Relaxed structures: Fm-3m K2O(111) on Fd-3m Si(100)

7 cells of K2O(111) on 8 of Si(100), with [1-21] along [011]; the film is strained by −0.9% and −2.0% in the plane and +1.8% along its normal. The learned potential PET-MAD placed the film on the substrate, for up to three pairs of terminations. DFT then relaxed up to 6 Å on each side of the interface, with the rest of the substrate held and the rest of the film rigid, and the same atoms of each slab alone.

The interface (16 H, 70 K, 35 O and 136 Si atoms), relaxed in r2SCAN+rVV10:
257
Lattice="-7.6806 0 0 -3.8403 -15.3612 0 0 0 56" pbc="T T F"
H -9.598 -13.702 6.876
H -5.758 -13.702 6.876
H -9.598 -9.861 6.876
H -5.758 -9.861 6.876
H -5.758 -6.021 6.876
H -1.918 -6.021 6.876
H -5.758 -2.181 6.876
H -1.918 -2.181 6.876
H -9.606 -11.671 8.026
H -5.766 -11.671 8.026
H -9.606 -7.83 8.026
H -5.766 -7.83 8.026
H -5.766 -3.99 8.026
H -1.926 -3.99 8.026
H -5.766 -0.15 8.026
H -1.926 -0.15 8.026
Si -9.601 -13.138 8.25
Si -5.761 -13.138 8.25
Si -9.601 -9.298 8.25
Si -5.761 -9.298 8.25
Si -5.761 -5.457 8.25
Si -1.92 -5.457 8.25
Si -5.761 -1.617 8.25
Si -1.92 -1.617 8.25
Si -7.682 -13.466 9.541
Si -3.842 -13.466 9.541
Si -7.682 -9.625 9.541
Si -3.842 -9.625 9.541
Si -7.682 -5.785 9.541
Si -3.842 -5.785 9.541
Si -7.682 -1.945 9.541
Si -3.842 -1.945 9.541
Si -7.68 -11.543 10.897
Si -3.84 -11.543 10.897
Si -7.68 -7.703 10.897
Si -3.84 -7.703 10.897
Si -7.68 -3.863 10.897
Si -3.84 -3.863 10.897
Si -7.68 -0.022 10.897
Si -3.84 -0.022 10.897
Si -9.601 -15.359 12.253
Si -5.761 -15.359 12.253
Si -9.601 -11.519 12.253
Si -5.761 -11.519 12.253
Si -5.761 -7.679 12.253
Si -1.921 -7.679 12.253
Si -5.761 -3.838 12.253
Si -1.921 -3.838 12.253
Si -9.601 -13.441 13.608
Si -5.76 -13.441 13.608
Si -9.601 -9.601 13.608
Si -5.76 -9.601 13.608
Si -5.76 -5.76 13.608
Si -1.92 -5.76 13.608
Si -5.76 -1.92 13.608
Si -1.92 -1.92 13.608
Si -7.681 -13.441 14.966
Si -3.84 -13.441 14.966
Si -7.681 -9.601 14.966
Si -3.84 -9.601 14.966
Si -7.681 -5.76 14.966
Si -3.84 -5.76 14.966
Si -7.681 -1.92 14.966
Si -3.84 -1.92 14.966
Si -7.681 -11.521 16.323
Si -3.84 -11.521 16.323
Si -7.681 -7.681 16.323
Si -3.84 -7.681 16.323
Si -7.681 -3.84 16.323
Si -3.84 -3.84 16.323
Si -3.84 0 16.323
Si 0 0 16.323
Si -9.601 -11.521 17.681
Si -5.76 -11.521 17.681
Si -5.76 -7.681 17.681
Si -1.92 -7.681 17.681
Si -5.76 -3.84 17.681
Si -1.92 -3.84 17.681
Si -5.76 0 17.681
Si -1.92 0 17.681
Si -9.601 -13.441 19.039
Si -5.76 -13.441 19.039
Si -9.601 -9.601 19.039
Si -5.76 -9.601 19.039
Si -5.76 -5.76 19.039
Si -1.92 -5.76 19.039
Si -5.76 -1.92 19.039
Si -1.92 -1.92 19.039
Si -7.681 -13.441 20.397
Si -3.84 -13.441 20.397
Si -7.681 -9.601 20.397
Si -3.84 -9.601 20.397
Si -7.681 -5.76 20.397
Si -3.84 -5.76 20.397
Si -7.681 -1.92 20.397
Si -3.84 -1.92 20.397
Si -7.681 -11.521 21.754
Si -3.84 -11.521 21.754
Si -7.681 -7.681 21.754
Si -3.84 -7.681 21.754
Si -7.681 -3.84 21.754
Si -3.84 -3.84 21.754
Si -3.84 0 21.754
Si 0 0 21.754
Si -9.601 -11.521 23.112
Si -5.76 -11.521 23.112
Si -5.76 -7.681 23.112
Si -1.92 -7.681 23.112
Si -5.76 -3.84 23.112
Si -1.92 -3.84 23.112
Si -5.76 0 23.112
Si -1.92 0 23.112
Si -9.601 -13.441 24.47
Si -5.76 -13.441 24.47
Si -9.601 -9.601 24.47
Si -5.76 -9.601 24.47
Si -5.76 -5.76 24.47
Si -1.92 -5.76 24.47
Si -5.76 -1.92 24.47
Si -1.92 -1.92 24.47
Si -3.843 -13.543 25.828
Si -7.681 -13.354 25.821
Si -3.841 -9.689 25.82
Si -7.683 -9.499 25.828
Si -3.83 -5.778 25.781
Si -3.829 -1.904 25.781
Si -7.69 -5.748 25.91
Si -7.69 -1.935 25.911
Si -7.701 -15.318 27.084
Si -3.862 -7.726 27.084
Si -3.858 -3.841 27.096
Si -3.868 -11.654 27.167
Si -7.708 -11.388 27.167
Si -7.677 -7.658 27.327
Si -7.669 -3.842 27.335
Si -7.676 -0.023 27.326
Si -9.619 -11.583 28.532
Si -5.778 -11.463 28.532
Si -9.491 -15.355 28.571
Si -5.861 -15.329 28.606
Si -5.652 -7.692 28.572
Si -2.022 -7.717 28.606
Si -5.646 -3.841 28.588
Si -2.011 -3.841 28.616
Si -6.737 -13.357 29.528
Si -2.898 -9.689 29.53
Si -2.905 -5.781 29.575
Si -2.906 -1.901 29.577
Si -9.063 -13.423 29.871
Si -5.223 -9.623 29.871
Si -5.221 -5.776 29.876
Si -5.224 -1.907 29.881
K -3.979 -12.567 31.921
K -7.827 -10.504 31.913
K -7.751 -6.013 32.121
K -7.756 -1.676 32.121
K -7.795 -15.037 32.314
K -3.953 -8.005 32.313
K -3.95 -3.845 32.333
O -6.47 -12.666 33.158
O -2.627 -10.387 33.156
O -10.347 -14.864 33.426
O -6.5 -8.181 33.426
O -2.6 -5.998 33.356
O -2.602 -1.69 33.355
O -6.523 -3.845 33.477
K -9.077 -12.637 33.947
K -5.236 -10.413 33.928
K -5.167 -14.8 34.107
K -9.003 -8.252 34.101
K -5.266 -5.999 34.212
K -1.333 -3.845 34.202
K -5.268 -1.689 34.205
K -6.52 -12.601 35.932
K -2.684 -10.443 35.931
K -10.34 -14.784 36.039
K -6.498 -8.267 36.038
K -2.654 -6.053 36.016
K -2.657 -1.636 36.015
K -6.519 -3.843 36.102
O -9.056 -12.597 36.943
O -5.215 -10.45 36.945
O -5.243 -14.801 36.972
O -9.082 -8.247 36.972
O -5.222 -6.042 36.999
O -1.397 -3.843 37.013
O -5.222 -1.645 36.998
K -7.788 -14.815 37.882
K -3.948 -12.621 37.882
K -7.788 -10.426 37.882
K -3.948 -8.232 37.882
K -7.788 -6.037 37.882
K -3.948 -3.843 37.882
K -7.788 -1.649 37.882
K -5.231 -14.815 39.732
K -9.071 -12.621 39.732
K -5.231 -10.427 39.732
K -9.071 -8.232 39.732
K -5.231 -6.038 39.732
K -1.39 -3.843 39.732
K -5.231 -1.649 39.732
O -7.79 -14.816 40.669
O -3.95 -12.621 40.669
O -7.79 -10.427 40.669
O -3.95 -8.232 40.669
O -7.79 -6.038 40.669
O -3.95 -3.843 40.669
O -7.79 -1.649 40.669
K -10.348 -14.815 41.602
K -6.508 -12.621 41.602
K -2.668 -10.426 41.602
K -6.508 -8.232 41.602
K -2.668 -6.037 41.602
K -6.508 -3.843 41.602
K -2.668 -1.649 41.602
K -7.791 -14.815 43.452
K -3.95 -12.621 43.452
K -7.791 -10.427 43.452
K -3.95 -8.232 43.452
K -7.791 -6.038 43.452
K -3.95 -3.843 43.452
K -7.791 -1.649 43.452
O -10.35 -14.817 44.367
O -6.51 -12.622 44.367
O -2.669 -10.428 44.367
O -6.51 -8.233 44.367
O -2.669 -6.039 44.367
O -6.51 -3.845 44.367
O -2.669 -1.65 44.367
K -5.237 -14.816 45.31
K -9.077 -12.621 45.31
K -5.237 -10.427 45.31
K -9.077 -8.233 45.31
K -5.237 -6.038 45.31
K -1.396 -3.844 45.31
K -5.237 -1.649 45.31
K -10.367 -14.814 47.149
K -6.526 -12.62 47.149
K -2.686 -10.425 47.149
K -6.526 -8.231 47.149
K -2.686 -6.036 47.149
K -6.526 -3.842 47.149
K -2.686 -1.647 47.149
O -5.248 -14.813 48.079
O -9.088 -12.619 48.079
O -5.248 -10.425 48.079
O -9.088 -8.23 48.079
O -5.248 -6.036 48.079
O -1.408 -3.841 48.079
O -5.248 -1.647 48.079
K -7.814 -14.816 49.15
K -3.974 -12.622 49.15
K -7.814 -10.427 49.15
K -3.974 -8.233 49.15
K -7.814 -6.038 49.15
K -3.974 -3.844 49.15
K -7.814 -1.649 49.15

The strained slab of Fm-3m K2O(111) alone (70 K and 35 O atoms), relaxed in r2SCAN+rVV10:
105
Lattice="-7.6806 0 0 -3.8403 -15.3612 0 0 0 30.24" pbc="T T F"
K -7.773 -14.815 6.682
K -3.933 -12.621 6.682
K -7.773 -10.426 6.682
K -3.933 -8.232 6.682
K -7.773 -6.037 6.682
K -3.933 -3.843 6.682
K -7.773 -1.648 6.682
O -10.34 -14.813 7.697
O -6.5 -12.619 7.697
O -2.659 -10.425 7.697
O -6.5 -8.23 7.697
O -2.659 -6.036 7.697
O -6.5 -3.841 7.697
O -2.659 -1.647 7.697
K -5.218 -14.814 8.627
K -9.058 -12.62 8.627
K -5.218 -10.425 8.627
K -9.058 -8.231 8.627
K -5.218 -6.036 8.627
K -1.377 -3.842 8.627
K -5.218 -1.647 8.627
K -10.351 -14.812 10.466
K -6.511 -12.618 10.466
K -2.671 -10.423 10.466
K -6.511 -8.229 10.466
K -2.671 -6.034 10.466
K -6.511 -3.84 10.466
K -2.671 -1.645 10.466
O -5.23 -14.811 11.397
O -9.071 -12.617 11.397
O -5.23 -10.422 11.397
O -9.071 -8.228 11.397
O -5.23 -6.033 11.397
O -1.39 -3.839 11.397
O -5.23 -1.644 11.397
K -7.791 -14.81 12.335
K -3.951 -12.616 12.335
K -7.791 -10.421 12.335
K -3.951 -8.227 12.335
K -7.791 -6.032 12.335
K -3.951 -3.838 12.335
K -7.791 -1.643 12.335
K -5.234 -14.81 14.186
K -9.074 -12.616 14.186
K -5.234 -10.421 14.186
K -9.074 -8.227 14.186
K -5.234 -6.032 14.186
K -1.393 -3.838 14.186
K -5.234 -1.644 14.186
O -7.793 -14.81 15.123
O -3.953 -12.616 15.123
O -7.793 -10.422 15.123
O -3.953 -8.227 15.123
O -7.793 -6.033 15.123
O -3.953 -3.838 15.123
O -7.793 -1.644 15.123
K -10.351 -14.81 16.055
K -6.511 -12.616 16.055
K -2.671 -10.421 16.055
K -6.511 -8.227 16.055
K -2.671 -6.032 16.055
K -6.511 -3.838 16.055
K -2.671 -1.643 16.055
K -7.794 -14.81 17.905
K -3.954 -12.616 17.905
K -7.794 -10.421 17.905
K -3.954 -8.227 17.905
K -7.794 -6.032 17.905
K -3.954 -3.838 17.905
K -7.794 -1.644 17.905
O -10.353 -14.812 18.821
O -6.513 -12.617 18.821
O -2.672 -10.423 18.821
O -6.513 -8.228 18.821
O -2.672 -6.034 18.821
O -6.513 -3.84 18.821
O -2.672 -1.645 18.821
K -5.24 -14.811 19.763
K -9.08 -12.616 19.763
K -5.24 -10.422 19.763
K -9.08 -8.227 19.763
K -5.24 -6.033 19.763
K -1.399 -3.838 19.763
K -5.24 -1.644 19.763
K -10.37 -14.809 21.603
K -6.53 -12.614 21.603
K -2.689 -10.42 21.603
K -6.53 -8.226 21.603
K -2.689 -6.031 21.603
K -6.53 -3.837 21.603
K -2.689 -1.642 21.603
O -5.251 -14.808 22.533
O -9.091 -12.614 22.533
O -5.251 -10.419 22.533
O -9.091 -8.225 22.533
O -5.251 -6.031 22.533
O -1.411 -3.836 22.533
O -5.251 -1.642 22.533
K -7.817 -14.811 23.603
K -3.977 -12.617 23.603
K -7.817 -10.422 23.603
K -3.977 -8.228 23.603
K -7.817 -6.033 23.603
K -3.977 -3.839 23.603
K -7.817 -1.644 23.603
